Relaxed structures from a DFT study of Re on Zr's site in free-standing monolayer 1T-ZrS2

They can include metastable forms and reference structures, such as a clean host or a free molecule. Learned potentials proposed many of the starting structures, and made any amorphous part.

A slab (ReS72Zr35, charge -2, net moment 1 μB), relaxed in HSE06:
108
Lattice="22.0655 0 0 -11.0328 19.1093 0 0 0 19" pbc="T T F"
S 1.762 1.037 7.915
S 11.014 17.065 7.913
S 20.43 0.946 8.039
S 5.464 1.037 8.004
S 9.178 1.039 8.005
S 12.885 1.041 8.003
S 16.596 1.033 7.99
S 0.003 4.243 7.987
S 3.649 4.236 7.965
S 7.348 4.242 7.965
S 11.037 4.236 7.971
S 14.73 4.235 7.973
S 18.438 4.22 7.991
S -1.83 7.432 8.022
S 1.819 7.435 8.005
S 5.505 7.435 7.977
S 9.191 7.433 7.968
S 12.882 7.433 7.971
S 16.575 7.431 8.003
S -3.674 10.635 8.034
S -0.012 10.625 8.035
S 3.662 10.625 8.008
S 7.346 10.624 7.977
S 11.033 10.625 7.964
S 14.722 10.642 8.005
S 1.824 13.807 8.035
S 5.503 13.817 8.005
S 9.189 13.831 7.964
S 12.866 13.859 8.003
S -7.384 17.003 8.029
S -0.015 16.973 8.034
S 3.681 16.978 8.023
S 7.359 16.984 7.986
S -5.526 13.842 8.054
S -1.856 13.811 8.053
S -3.718 16.974 8.055
Zr 11.004 -0.001 9.439
Zr -1.754 3.06 9.401
Zr 1.795 3.086 9.425
Zr 5.466 3.134 9.368
Zr 9.171 3.165 9.394
Zr 12.882 3.172 9.401
Zr 16.598 3.156 9.385
Zr -3.653 6.337 9.439
Zr 3.665 6.332 9.406
Zr 7.341 6.356 9.401
Zr 11.031 6.371 9.392
Zr 14.726 6.367 9.4
Zr -5.53 9.581 9.439
Zr 5.516 9.555 9.422
Zr 9.199 9.575 9.4
Zr 12.877 9.585 9.393
Zr 7.381 12.77 9.407
Zr 11.051 12.809 9.368
Zr 9.257 16.011 9.424
Re -10.729 18.933 9.4
Zr 3.719 19.104 9.439
Zr 7.507 19.097 9.4
Zr 0.002 6.33 9.463
Zr 1.834 9.546 9.453
Zr -1.85 9.552 9.47
Zr 3.683 12.748 9.451
Zr -7.412 12.845 9.451
Zr -3.721 12.77 9.49
Zr -0.019 12.751 9.479
Zr -1.887 15.947 9.49
Zr 1.836 15.936 9.471
Zr 5.552 15.943 9.464
Zr -5.62 15.985 9.543
Zr -9.331 16.182 9.473
Zr -7.645 19.099 9.475
Zr -3.796 19.107 9.451
S 0.063 1.94 10.814
S 11.032 2.141 10.847
S 14.735 2.133 10.843
S 18.428 2.099 10.84
S 7.331 2.15 10.846
S 5.512 5.298 10.827
S 9.194 5.308 10.827
S 12.875 5.306 10.829
S 16.553 5.283 10.842
S 7.361 8.49 10.835
S 11.033 8.494 10.827
S 14.695 8.485 10.846
S 9.201 11.687 10.827
S 12.836 11.686 10.845
S 9.383 18.084 10.813
S 3.649 2.146 10.869
S -1.825 5.248 10.861
S 1.846 5.281 10.852
S -3.687 8.471 10.875
S 0.001 8.482 10.887
S 3.685 8.479 10.854
S -5.546 11.675 10.887
S -1.848 11.674 10.905
S 1.844 11.675 10.887
S 5.532 11.678 10.854
S -7.405 14.881 10.918
S -3.691 14.871 10.926
S -0.002 14.872 10.906
S 3.688 14.866 10.887
S 7.383 14.87 10.852
S 10.999 14.877 10.868
S -5.557 18.082 10.919
S -1.85 18.075 10.887
S 1.853 18.067 10.876
S 5.577 18.066 10.861
S -9.202 18.052 11.087

A slab (ReS72Zr35, charge -2, net moment 1 μB), relaxed in HSE06:
108
Lattice="22.0655 0 0 -11.0328 19.1093 0 0 0 19" pbc="T T F"
S 11.037 16.987 7.913
S 5.499 1.038 8.147
S 9.19 1.046 8.149
S 3.634 4.2 8.142
S 7.35 4.237 8.122
S 11.036 4.238 8.126
S 14.72 4.237 8.126
S 18.434 4.201 8.147
S 5.497 7.424 8.135
S 9.19 7.433 8.111
S 12.881 7.432 8.112
S 16.573 7.422 8.138
S 7.342 10.634 8.126
S 11.035 10.624 8.088
S 14.728 10.632 8.125
S 9.188 13.846 8.088
S 12.882 13.844 8.086
S -7.349 17.016 8.13
S 7.353 17.018 8.135
S 1.714 0.909 8.184
S 20.355 0.912 8.19
S 12.883 1.046 8.153
S 16.57 1.039 8.155
S 0 4.196 8.164
S -1.818 7.409 8.166
S 1.821 7.41 8.164
S -3.662 10.618 8.159
S 0.003 10.605 8.175
S 3.667 10.619 8.162
S -5.504 13.829 8.155
S -1.836 13.794 8.171
S 1.844 13.796 8.175
S 5.509 13.83 8.161
S -3.686 16.98 8.17
S 0.005 16.976 8.165
S 3.693 16.981 8.178
Zr 5.483 3.159 9.54
Zr 16.584 3.158 9.547
Zr 7.348 6.373 9.543
Zr 11.034 6.387 9.539
Zr 14.721 6.374 9.547
Zr 9.2 9.603 9.526
Zr 12.869 9.602 9.526
Zr 11.035 12.855 9.466
Zr 9.351 16.166 9.526
Zr 12.722 16.165 9.527
Zr 1.773 3.039 9.6
Zr 20.291 3.047 9.603
Zr 9.185 3.18 9.557
Zr 12.884 3.18 9.56
Zr 0.003 6.307 9.622
Zr 3.663 6.325 9.568
Zr 18.405 6.328 9.573
Zr -1.841 9.534 9.605
Zr 1.847 9.534 9.607
Zr -5.53 9.575 9.572
Zr 5.534 9.574 9.572
Zr -3.703 12.744 9.607
Zr 0.003 12.737 9.608
Zr 3.709 12.744 9.612
Zr 7.42 12.837 9.558
Zr 14.65 12.836 9.554
Zr -5.582 15.937 9.63
Zr -1.856 15.925 9.596
Zr 1.862 15.925 9.602
Zr 5.589 15.938 9.638
Re 11.039 18.753 9.599
Zr -7.457 19.091 9.574
Zr -3.715 19.097 9.591
Zr 0.002 19.105 9.582
Zr 3.72 19.097 9.599
Zr 7.466 19.093 9.58
S 0.002 1.884 10.962
S 3.677 2.111 11.014
S 7.348 2.133 10.998
S 11.034 2.133 11
S 14.72 2.135 11.004
S 18.393 2.113 11.019
S -1.837 5.245 11.017
S 1.842 5.244 11.013
S 5.521 5.292 10.986
S 9.196 5.315 10.979
S 12.872 5.316 10.981
S 16.548 5.295 10.991
S -3.685 8.467 11.007
S 0.002 8.466 11.033
S 3.69 8.464 11.006
S 7.374 8.494 10.98
S 11.035 8.508 10.964
S 14.696 8.496 10.981
S -5.539 11.679 11.001
S -1.843 11.667 11.031
S 1.846 11.666 11.033
S 5.545 11.677 11.004
S 9.227 11.704 10.958
S 12.845 11.705 10.956
S -7.398 14.894 10.998
S -3.682 14.863 11.034
S 0.001 14.862 11.031
S 3.687 14.863 11.04
S 7.406 14.894 11.002
S 11.036 14.894 10.974
S -5.537 18.061 11.033
S -1.84 18.053 11.022
S 1.842 18.053 11.027
S 5.543 18.062 11.041
S -9.248 18.096 11.086
S 9.26 18.097 11.087

A slab (ReS72Zr35, charge +2, net moment 1 μB), relaxed in rev-vdW-DF2:
108
Lattice="21.9866 0 0 -10.9933 19.041 0 0 0 19" pbc="T T F"
S 1.802 1.041 7.976
S -1.86 7.368 8.008
S 1.851 7.368 8.014
S -3.695 10.561 7.997
S -0.006 10.563 7.962
S 3.691 10.57 8.004
S -5.542 13.747 8.008
S -1.849 13.756 7.963
S 1.848 13.762 7.978
S 5.524 13.773 8.039
S 3.696 16.94 8.042
S -3.687 16.96 8.017
S 0.006 16.954 8.008
S 16.577 1.024 8.141
S 5.411 1.053 8.134
S 9.142 1.082 8.066
S 12.832 1.072 8.067
S 0.041 4.165 8.104
S 3.617 4.158 8.133
S 7.301 4.214 8.124
S 10.989 4.23 8.104
S 14.674 4.217 8.102
S 18.356 4.18 8.083
S 5.508 7.375 8.062
S 9.159 7.4 8.101
S 12.823 7.402 8.097
S 16.485 7.379 8.065
S 7.345 10.577 8.061
S 10.991 10.599 8.098
S 14.633 10.587 8.063
S 9.175 13.845 8.136
S 12.799 13.808 8.082
S -7.365 16.994 8.105
S 20.276 0.944 8.193
S 7.378 16.955 8.179
S 10.957 17.088 8.193
Re 0.244 0.142 9.213
Zr -0.029 6.391 9.423
Zr -1.839 9.534 9.426
Zr 1.829 9.533 9.416
Zr -3.656 12.681 9.426
Zr 0.007 12.698 9.393
Zr 3.662 12.692 9.448
Zr -5.472 15.821 9.424
Zr -1.823 15.859 9.419
Zr 7.388 0.01 9.498
Zr 14.665 0.01 9.494
Zr 14.656 6.34 9.545
Zr 18.297 6.348 9.527
Zr 3.703 6.393 9.495
Zr 5.506 9.544 9.503
Zr 9.168 9.521 9.545
Zr 12.818 9.523 9.543
Zr 16.479 9.514 9.498
Zr 7.342 12.696 9.488
Zr 10.971 12.708 9.549
Zr 14.647 12.671 9.525
Zr 1.829 15.866 9.451
Zr 5.477 15.856 9.504
Zr 0.025 19.038 9.51
Zr 16.49 3.146 9.554
Zr -1.843 3.205 9.559
Zr 5.505 3.179 9.613
Zr 9.169 3.187 9.564
Zr 12.828 3.179 9.551
Zr 7.344 6.348 9.561
Zr 11.002 6.352 9.55
Zr -9.138 15.841 9.56
Zr 1.841 3.312 9.694
Zr 9.11 15.898 9.743
Zr -7.205 18.979 9.694
Zr 7.329 18.981 9.745
S 0.025 1.867 10.878
S -3.64 8.473 10.927
S -0.003 8.469 10.882
S 3.63 8.47 10.927
S -1.826 11.64 10.869
S 1.811 11.634 10.873
S 5.474 11.642 10.932
S -5.476 11.652 10.926
S -3.661 14.803 10.884
S -0.013 14.791 10.875
S 3.638 14.793 10.924
S -1.844 17.949 10.932
S 1.826 17.959 10.937
S -9.364 18.13 10.878
S 3.632 2.097 11.038
S 7.333 2.083 11.006
S 10.996 2.091 10.984
S 14.665 2.094 10.989
S 18.361 2.15 11.036
S -1.796 5.294 10.961
S 1.794 5.343 11.021
S 5.47 5.311 11.003
S 9.158 5.289 11.011
S 12.832 5.286 11.002
S 16.509 5.288 10.986
S 7.309 8.479 10.979
S 10.992 8.471 10.999
S 14.674 8.473 10.974
S 9.145 11.653 10.984
S 12.833 11.653 10.983
S -7.307 14.837 10.962
S 7.278 14.782 11.03
S 11.041 14.825 11.034
S -5.47 17.923 11.022
S 5.448 17.951 11.033
S 9.297 18.061 10.99

A slab (ReS72Zr35, charge +1, net moment 2 μB), relaxed in rev-vdW-DF2:
108
Lattice="21.9866 0 0 -10.9933 19.041 0 0 0 19" pbc="T T F"
S -3.673 10.566 8.035
S 0 10.565 8.025
S 3.673 10.566 8.035
S -5.511 13.756 8.02
S -1.838 13.755 8.013
S 1.838 13.755 8.014
S 5.511 13.755 8.02
S 9.178 13.76 8.021
S 12.808 13.762 8.022
S -3.677 16.947 8.028
S 0.001 16.944 8.029
S 3.677 16.947 8.028
S -7.344 16.964 8.005
S 7.343 16.963 8.003
S 10.993 17.081 8.028
S 1.687 1.006 8.098
S 20.3 1.009 8.095
S 5.457 1.068 8.058
S 9.149 1.07 8.068
S 12.84 1.07 8.068
S 16.531 1.069 8.057
S 0 4.164 8.09
S 3.632 4.196 8.097
S 7.318 4.225 8.095
S 10.994 4.232 8.098
S 14.67 4.224 8.095
S 18.354 4.195 8.098
S -1.832 7.374 8.053
S 1.833 7.373 8.054
S 5.496 7.386 8.077
S 9.162 7.401 8.093
S 12.825 7.401 8.092
S 16.491 7.386 8.076
S 7.341 10.575 8.061
S 10.993 10.586 8.077
S 14.646 10.575 8.06
Zr 9.174 15.88 9.406
Zr 12.813 15.883 9.414
Zr 3.651 0.005 9.48
Zr 7.326 -0.001 9.506
Zr 10.993 0.001 9.503
Zr 14.659 -0.002 9.507
Zr 18.331 0.005 9.475
Zr 5.489 3.177 9.544
Zr 9.159 3.174 9.545
Zr 12.829 3.174 9.546
Zr 16.499 3.179 9.546
Zr -3.661 6.339 9.522
Zr 0 6.338 9.498
Zr 3.662 6.339 9.524
Zr 7.329 6.348 9.544
Zr 14.658 6.348 9.542
Zr -5.495 9.52 9.506
Zr -1.832 9.518 9.482
Zr 1.832 9.517 9.482
Zr 5.496 9.52 9.506
Zr 9.16 9.523 9.534
Zr 12.827 9.523 9.532
Zr -7.328 12.702 9.486
Zr -3.665 12.694 9.467
Zr 0 12.693 9.461
Zr 3.664 12.694 9.468
Zr 7.327 12.7 9.488
Zr 10.994 12.7 9.517
Zr -5.505 15.868 9.462
Zr -1.835 15.867 9.464
Zr 1.835 15.867 9.464
Zr 5.504 15.866 9.461
Re 10.986 19.029 9.512
Zr -1.818 3.154 9.58
Zr 1.82 3.153 9.577
Zr 10.993 6.347 9.551
S 0 8.454 10.937
S -1.832 11.642 10.919
S 1.832 11.642 10.92
S -5.498 11.658 10.935
S 5.498 11.657 10.936
S -3.678 14.819 10.913
S 0 14.811 10.912
S 3.679 14.819 10.913
S -7.366 14.851 10.906
S 7.367 14.853 10.904
S 10.991 14.886 10.909
S -9.301 18.035 10.897
S -5.549 17.98 10.934
S -1.845 17.972 10.941
S 1.846 17.972 10.942
S 5.552 17.979 10.934
S 9.302 18.034 10.898
S -0.001 1.959 10.968
S 3.648 2.069 10.985
S 7.314 2.095 10.979
S 10.994 2.097 10.98
S 14.673 2.095 10.979
S 18.34 2.065 10.984
S -1.816 5.272 10.983
S 1.816 5.27 10.983
S 5.482 5.282 10.989
S 9.156 5.286 10.997
S 12.832 5.286 10.997
S 16.506 5.283 10.989
S -3.653 8.466 10.953
S 3.653 8.465 10.953
S 7.32 8.475 10.979
S 10.994 8.476 10.988
S 14.667 8.475 10.978
S 9.16 11.67 10.96
S 12.828 11.669 10.959

A slab (ReS72Zr35, net moment 3 μB), relaxed in rev-vdW-DF2:
108
Lattice="21.9866 0 0 -10.9933 19.041 0 0 0 19" pbc="T T F"
S 0 4.199 8.041
S 3.639 4.206 8.05
S 18.349 4.205 8.049
S -1.827 7.391 8.043
S 1.828 7.391 8.044
S -3.667 10.578 8.044
S 0 10.574 8.041
S 3.668 10.578 8.046
S -5.508 13.763 8.048
S -1.837 13.755 8.043
S 1.837 13.755 8.044
S 5.508 13.764 8.05
S -7.357 16.94 8.044
S -3.679 16.929 8.048
S 0 16.928 8.047
S 3.68 16.929 8.049
S 7.357 16.941 8.047
S 1.72 0.993 8.054
S 5.462 1.048 8.051
S 16.526 1.047 8.052
S 20.266 0.993 8.056
S 9.152 1.056 8.054
S 12.835 1.057 8.054
S 7.319 4.226 8.055
S 10.994 4.23 8.059
S 14.668 4.225 8.053
S 5.492 7.399 8.053
S 9.16 7.407 8.06
S 12.826 7.406 8.059
S 16.495 7.398 8.051
S 7.333 10.588 8.056
S 10.993 10.591 8.058
S 14.653 10.588 8.054
S 9.171 13.788 8.056
S 12.815 13.787 8.055
S 10.992 17.052 8.057
Re 0 0 9.5
Zr 3.602 0 9.498
Zr 7.306 0 9.501
Zr 10.993 0 9.501
Zr 14.68 0.001 9.501
Zr 18.383 0.002 9.502
Zr -1.801 3.121 9.499
Zr 1.801 3.123 9.497
Zr 5.477 3.163 9.495
Zr 9.155 3.17 9.504
Zr 12.83 3.17 9.505
Zr 16.507 3.165 9.494
Zr -3.653 6.328 9.495
Zr 0.001 6.328 9.499
Zr 3.654 6.329 9.498
Zr 7.323 6.344 9.505
Zr 10.994 6.347 9.511
Zr 14.664 6.345 9.503
Zr -5.496 9.521 9.498
Zr -1.833 9.515 9.492
Zr 1.833 9.514 9.493
Zr 5.497 9.521 9.502
Zr 9.161 9.527 9.508
Zr 12.826 9.528 9.506
Zr -7.34 12.714 9.502
Zr -3.671 12.698 9.495
Zr 0 12.694 9.489
Zr 3.67 12.697 9.497
Zr 7.34 12.714 9.502
Zr 10.992 12.714 9.501
Zr -9.193 15.919 9.502
Zr -5.515 15.879 9.503
Zr -1.838 15.871 9.496
Zr 1.837 15.872 9.497
Zr 5.514 15.879 9.505
Zr 9.19 15.921 9.505
S 0.001 1.988 10.943
S -1.823 5.255 10.944
S 1.822 5.254 10.944
S 16.501 5.278 10.95
S -3.661 8.453 10.943
S 0 8.45 10.942
S 3.66 8.454 10.945
S -5.502 11.643 10.946
S -1.833 11.635 10.94
S 1.833 11.635 10.941
S 5.502 11.644 10.948
S -7.354 14.836 10.949
S -3.675 14.815 10.945
S 0 14.811 10.942
S 3.675 14.816 10.947
S -9.272 18.048 10.945
S -5.533 17.993 10.947
S -1.842 17.985 10.947
S 1.842 17.985 10.948
S 5.532 17.994 10.949
S 9.273 18.049 10.947
S 3.636 2.1 10.954
S 7.313 2.113 10.952
S 10.994 2.114 10.954
S 14.674 2.114 10.952
S 18.35 2.101 10.955
S 5.485 5.278 10.951
S 9.156 5.286 10.958
S 12.831 5.287 10.957
S 7.326 8.464 10.956
S 10.994 8.468 10.959
S 14.661 8.464 10.954
S 9.166 11.651 10.956
S 12.822 11.651 10.955
S 7.354 14.836 10.951
S 10.994 14.842 10.959

A slab (ReS72Zr35, charge -1, net moment 2 μB), relaxed in rev-vdW-DF2:
108
Lattice="21.9866 0 0 -10.9933 19.041 0 0 0 19" pbc="T T F"
S 12.832 1.049 8.043
S 16.521 1.035 8.025
S 20.261 0.962 8
S 7.318 4.225 8.046
S 10.996 4.227 8.037
S 14.675 4.219 8.025
S 18.375 4.191 8.043
S 9.159 7.409 8.036
S 12.833 7.409 8.025
S 16.515 7.399 8.044
S 7.324 10.588 8.041
S 10.992 10.599 8.024
S 14.666 10.603 8.044
S 5.493 13.757 8.047
S 9.156 13.789 8.023
S 12.817 13.818 8.043
S 3.667 16.92 8.048
S 7.334 16.928 8.009
S 10.962 17.064 7.997
S 1.721 0.993 8.069
S 5.457 1.047 8.067
S 9.149 1.051 8.053
S 0.019 4.183 8.056
S 3.635 4.201 8.066
S -1.809 7.384 8.067
S 1.82 7.382 8.07
S 5.485 7.397 8.051
S -3.656 10.584 8.065
S -0.007 10.569 8.072
S 3.657 10.574 8.057
S 1.825 13.748 8.063
S -5.504 13.783 8.068
S -1.844 13.751 8.073
S -3.69 16.926 8.072
S -0.008 16.921 8.058
S -7.362 16.966 8.057
Re 0.003 -0.002 9.5
Zr 3.584 0.007 9.537
Zr 7.298 0 9.51
Zr 10.993 0 9.5
Zr 14.689 0 9.491
Zr -1.734 3.004 9.499
Zr 1.799 3.1 9.537
Zr 5.475 3.161 9.499
Zr 9.16 3.172 9.49
Zr 12.846 3.17 9.484
Zr 16.543 3.156 9.453
Zr -3.627 6.283 9.497
Zr -0.01 6.292 9.545
Zr 3.649 6.32 9.509
Zr 7.327 6.346 9.49
Zr 14.683 6.345 9.465
Zr 11.004 6.353 9.478
Zr -5.497 9.522 9.497
Zr -1.843 9.497 9.531
Zr 1.825 9.501 9.514
Zr 5.497 9.52 9.499
Zr 9.169 9.539 9.484
Zr 12.837 9.545 9.464
Zr -3.69 12.697 9.532
Zr -0.01 12.688 9.52
Zr 3.667 12.694 9.509
Zr 7.346 12.719 9.49
Zr 11.004 12.75 9.452
Zr -7.367 12.762 9.499
Zr -5.55 15.887 9.546
Zr -1.853 15.871 9.516
Zr 1.833 15.869 9.51
Zr 5.517 15.878 9.5
Zr 9.192 15.94 9.463
Zr -9.261 16.038 9.499
Zr 7.408 19.034 9.464
S 11.002 2.121 10.942
S 14.684 2.116 10.928
S 18.356 2.076 10.941
S 9.169 5.294 10.936
S 12.838 5.291 10.925
S 16.497 5.26 10.93
S 7.337 8.467 10.941
S 11.001 8.473 10.925
S 14.65 8.458 10.931
S 5.508 11.643 10.947
S 9.174 11.658 10.927
S 12.803 11.657 10.93
S 7.359 14.839 10.933
S 10.976 14.858 10.942
S 1.845 17.989 10.948
S 5.538 17.994 10.934
S 9.275 18.047 10.929
S 0.03 1.977 11
S 3.66 2.113 10.991
S 7.326 2.122 10.953
S -1.824 5.224 10.954
S 1.837 5.252 10.975
S 5.5 5.284 10.952
S -3.673 8.438 10.952
S 0.001 8.442 10.972
S 3.669 8.454 10.956
S -5.522 11.641 10.952
S -1.84 11.632 10.971
S 1.834 11.631 10.962
S -7.381 14.849 10.955
S -3.682 14.821 10.974
S -0.003 14.813 10.962
S 3.676 14.816 10.954
S -5.527 18.006 10.976
S -1.838 17.992 10.958
S -9.265 18.078 11.003

A slab (ReS72Zr35, charge -2, net moment 1 μB), relaxed in r2SCAN+rVV10:
108
Lattice="22.0701 0 0 -11.035 19.1132 0 0 0 19" pbc="T T F"
S 1.758 1.03 7.921
S 11.021 17.074 7.917
S 20.426 0.95 8.019
S 5.468 1.037 7.999
S 9.183 1.039 8.002
S 12.891 1.04 8
S 16.604 1.032 7.988
S 0.011 4.239 7.982
S 3.652 4.231 7.967
S 7.352 4.24 7.966
S 11.043 4.236 7.973
S 14.737 4.234 7.974
S 18.443 4.218 7.987
S -1.826 7.43 8.016
S 1.826 7.432 8.001
S 5.511 7.433 7.978
S 9.197 7.433 7.971
S 12.888 7.432 7.973
S 16.58 7.43 8
S -3.672 10.634 8.027
S -0.006 10.624 8.028
S 3.669 10.624 8.005
S 7.353 10.624 7.978
S 11.039 10.627 7.967
S 14.727 10.641 8.003
S -5.525 13.841 8.046
S -1.851 13.811 8.044
S 1.832 13.807 8.028
S 5.512 13.817 8.002
S 9.197 13.835 7.968
S 12.871 13.859 7.999
S -7.384 17.006 8.022
S -3.714 16.978 8.046
S -0.01 16.976 8.027
S 3.688 16.98 8.016
S 7.37 16.985 7.983
Zr -1.752 3.062 9.401
Zr 1.801 3.087 9.436
Zr 5.473 3.136 9.378
Zr 9.179 3.164 9.402
Zr 12.89 3.171 9.408
Zr 16.607 3.154 9.394
Zr -3.65 6.337 9.441
Zr 3.668 6.332 9.413
Zr 7.347 6.355 9.409
Zr 11.038 6.37 9.403
Zr 14.734 6.365 9.408
Zr -5.527 9.581 9.443
Zr 5.521 9.555 9.428
Zr 9.205 9.574 9.41
Zr 12.885 9.583 9.403
Zr 7.386 12.772 9.414
Zr 11.057 12.806 9.379
Zr 9.263 16.01 9.435
Re -10.75 18.945 9.405
Zr -0.025 19.11 9.443
Zr 3.723 19.106 9.442
Zr 7.51 19.1 9.401
Zr 0.005 6.328 9.463
Zr 1.838 9.545 9.455
Zr -1.847 9.551 9.47
Zr 3.688 12.75 9.455
Zr -7.409 12.843 9.454
Zr -3.717 12.77 9.488
Zr -0.015 12.751 9.477
Zr -1.882 15.948 9.488
Zr 1.841 15.938 9.471
Zr 5.558 15.946 9.465
Zr -5.613 15.983 9.537
Zr -9.32 16.163 9.477
Zr -7.621 19.102 9.478
Zr -3.79 19.109 9.454
S 0.058 1.941 10.832
S 5.517 5.297 10.843
S 9.2 5.306 10.844
S 12.883 5.305 10.845
S 11.04 8.493 10.844
S 9.207 11.688 10.843
S 9.382 18.092 10.833
S 3.656 2.138 10.885
S 7.337 2.146 10.86
S 11.039 2.137 10.86
S 14.742 2.13 10.857
S 18.438 2.097 10.852
S -1.821 5.245 10.87
S 1.849 5.278 10.866
S 16.562 5.282 10.856
S -3.682 8.471 10.885
S 0.005 8.48 10.895
S 3.689 8.479 10.866
S 7.366 8.49 10.851
S 14.704 8.486 10.86
S -5.541 11.677 10.896
S -1.844 11.675 10.911
S 1.848 11.676 10.895
S 5.536 11.68 10.867
S 12.846 11.687 10.861
S -7.4 14.884 10.929
S -3.689 14.872 10.931
S 0.002 14.873 10.911
S 3.694 14.869 10.895
S 7.389 14.874 10.867
S 11.012 14.878 10.885
S -5.554 18.08 10.929
S -1.848 18.074 10.896
S 1.858 18.067 10.885
S 5.583 18.069 10.87
S -9.211 18.061 11.083

A slab (ReS72Zr35, charge -2, net moment 1 μB), relaxed in rev-vdW-DF2:
108
Lattice="21.9866 0 0 -10.9933 19.041 0 0 0 19" pbc="T T F"
S 1.742 1.017 7.915
S 10.982 17.022 7.911
S 20.345 0.948 7.981
S 5.441 1.032 7.992
S 9.144 1.034 7.993
S 12.841 1.035 7.987
S 16.543 1.025 7.972
S 0.019 4.214 7.969
S 3.632 4.209 7.966
S 7.318 4.223 7.962
S 10.998 4.221 7.963
S 14.683 4.217 7.96
S 18.377 4.202 7.972
S -1.816 7.4 8.003
S 1.82 7.401 7.996
S 5.488 7.404 7.976
S 9.16 7.406 7.967
S 12.837 7.406 7.963
S 16.518 7.403 7.986
S -3.657 10.596 8.017
S -0.005 10.582 8.02
S 3.656 10.583 8
S 7.325 10.586 7.976
S 10.995 10.591 7.962
S 14.669 10.605 7.993
S -5.507 13.791 8.037
S -1.845 13.759 8.035
S 1.826 13.754 8.02
S 5.494 13.765 7.996
S 9.164 13.791 7.967
S 12.82 13.813 7.992
S -7.365 16.946 8.014
S -3.704 16.914 8.037
S -0.011 16.91 8.017
S 3.677 16.913 8.004
S 7.354 16.918 7.969
Zr -1.741 3.045 9.396
Zr 1.793 3.07 9.448
Zr 5.45 3.125 9.388
Zr 16.548 3.139 9.39
Zr 9.144 3.151 9.405
Zr 12.843 3.157 9.405
Zr -3.637 6.31 9.439
Zr 3.651 6.306 9.423
Zr 7.318 6.331 9.418
Zr 10.997 6.345 9.407
Zr 14.68 6.34 9.405
Zr -5.507 9.545 9.444
Zr 5.499 9.519 9.437
Zr 9.169 9.538 9.418
Zr 12.836 9.547 9.406
Zr 7.358 12.726 9.424
Zr 11.013 12.759 9.388
Zr 9.232 15.952 9.448
Re -10.751 18.897 9.413
Zr -0.025 19.037 9.444
Zr 3.712 19.035 9.439
Zr 7.488 19.027 9.395
Zr 0.002 6.299 9.465
Zr -1.841 9.513 9.473
Zr 1.83 9.507 9.461
Zr -3.704 12.721 9.492
Zr -0.015 12.703 9.48
Zr 3.675 12.703 9.461
Zr -7.382 12.794 9.46
Zr -5.593 15.923 9.538
Zr -1.875 15.888 9.492
Zr 1.835 15.879 9.473
Zr 5.54 15.89 9.466
Zr -9.281 16.089 9.487
Zr -7.579 19.033 9.487
Zr -3.777 19.037 9.459
S 0.045 1.932 10.865
S 3.641 2.124 10.911
S 7.308 2.136 10.879
S 10.998 2.13 10.873
S 14.689 2.122 10.866
S 18.376 2.085 10.862
S -1.817 5.219 10.878
S 1.838 5.249 10.887
S 5.495 5.273 10.864
S 9.166 5.284 10.861
S 12.836 5.283 10.856
S 16.5 5.259 10.866
S -3.669 8.437 10.896
S 0.004 8.443 10.909
S 3.673 8.444 10.887
S 7.338 8.457 10.872
S 11 8.461 10.861
S 14.648 8.452 10.873
S -5.521 11.633 10.91
S -1.838 11.63 10.925
S 1.84 11.632 10.911
S 5.516 11.637 10.887
S 9.174 11.646 10.865
S 12.797 11.644 10.879
S -7.374 14.83 10.949
S -3.679 14.818 10.946
S 0.002 14.817 10.925
S 3.684 14.816 10.91
S 7.367 14.824 10.887
S 10.974 14.826 10.912
S -5.537 18.012 10.949
S -1.842 18.006 10.911
S 1.853 18 10.897
S 5.566 18.005 10.879
S 9.342 18.035 10.866
S -9.195 18.003 11.089
